Relaxed surfaces of PrNi2Si2 (I4/mmm)

Miller indices refer to the conventional cell with roughly a = 4.0 Å, c = 9.6 Å. A slab's termination, or an adsorbate's site, needn't be the most stable one. Unless it was free, the lattice is the bulk crystal's, which may come from another functional.

A (112) slab (6 Ni, 3 Pr and 6 Si atoms), relaxed in r2SCAN:
15
Lattice="5.6086 0 0 0 5.7323 0 0 0 21.7989" pbc="T T F"
Si 3.054 0 7.851
Pr 4.19 2.866 8.359
Ni 1.359 1.281 8.677
Ni 1.359 4.452 8.677
Si 5.16 0 9.119
Si 1.596 2.866 10.267
Pr 2.679 0 10.899
Ni 5.484 1.479 10.899
Ni 5.484 4.253 10.899
Si 3.762 2.866 11.532
Si 0.199 0 12.68
Ni 3.999 1.281 13.122
Ni 3.999 4.452 13.122
Pr 1.169 2.866 13.44
Si 2.305 0 13.948

A (112) slab with H added as an adsorbate (1 H, 6 Ni, 3 Pr and 6 Si atoms), relaxed in r2SCAN with the first 9 atoms held:
16
Lattice="5.6086 0 0 0 5.7323 0 0 0 21.7989" pbc="T T F"
Si 3.054 0 6.601
Pr 4.19 2.866 7.109
Ni 1.359 1.281 7.427
Ni 1.359 4.452 7.427
Si 5.16 0 7.869
Si 1.596 2.866 9.017
Pr 2.679 0 9.649
Ni 5.484 1.479 9.649
Ni 5.484 4.253 9.649
Si 3.748 2.866 10.23
Si 0.136 0 11.469
Ni 4.038 1.44 11.99
Ni 4.038 4.292 11.99
Pr 1.22 2.866 12.244
Si 2.362 0 12.563
H 4.397 2.866 12.837

A (112) slab with H added as an adsorbate (1 H, 6 Ni, 3 Pr and 6 Si atoms), relaxed in r2SCAN with the first 9 atoms held:
16
Lattice="5.6086 0 0 0 5.7323 0 0 0 21.7989" pbc="T T F"
Si 3.054 0 6.601
Pr 4.19 2.866 7.109
Ni 1.359 1.281 7.427
Ni 1.359 4.452 7.427
Si 5.16 0 7.869
Si 1.596 2.866 9.017
Pr 2.679 0 9.649
Ni 5.484 1.479 9.649
Ni 5.484 4.253 9.649
Si 3.767 2.866 10.265
Si 0.181 0.003 11.401
Ni 4.005 4.455 11.85
Ni 4.004 1.282 11.858
Pr 1.14 2.872 12.095
Si 2.356 0.001 12.708
H 1.822 5.676 14.122
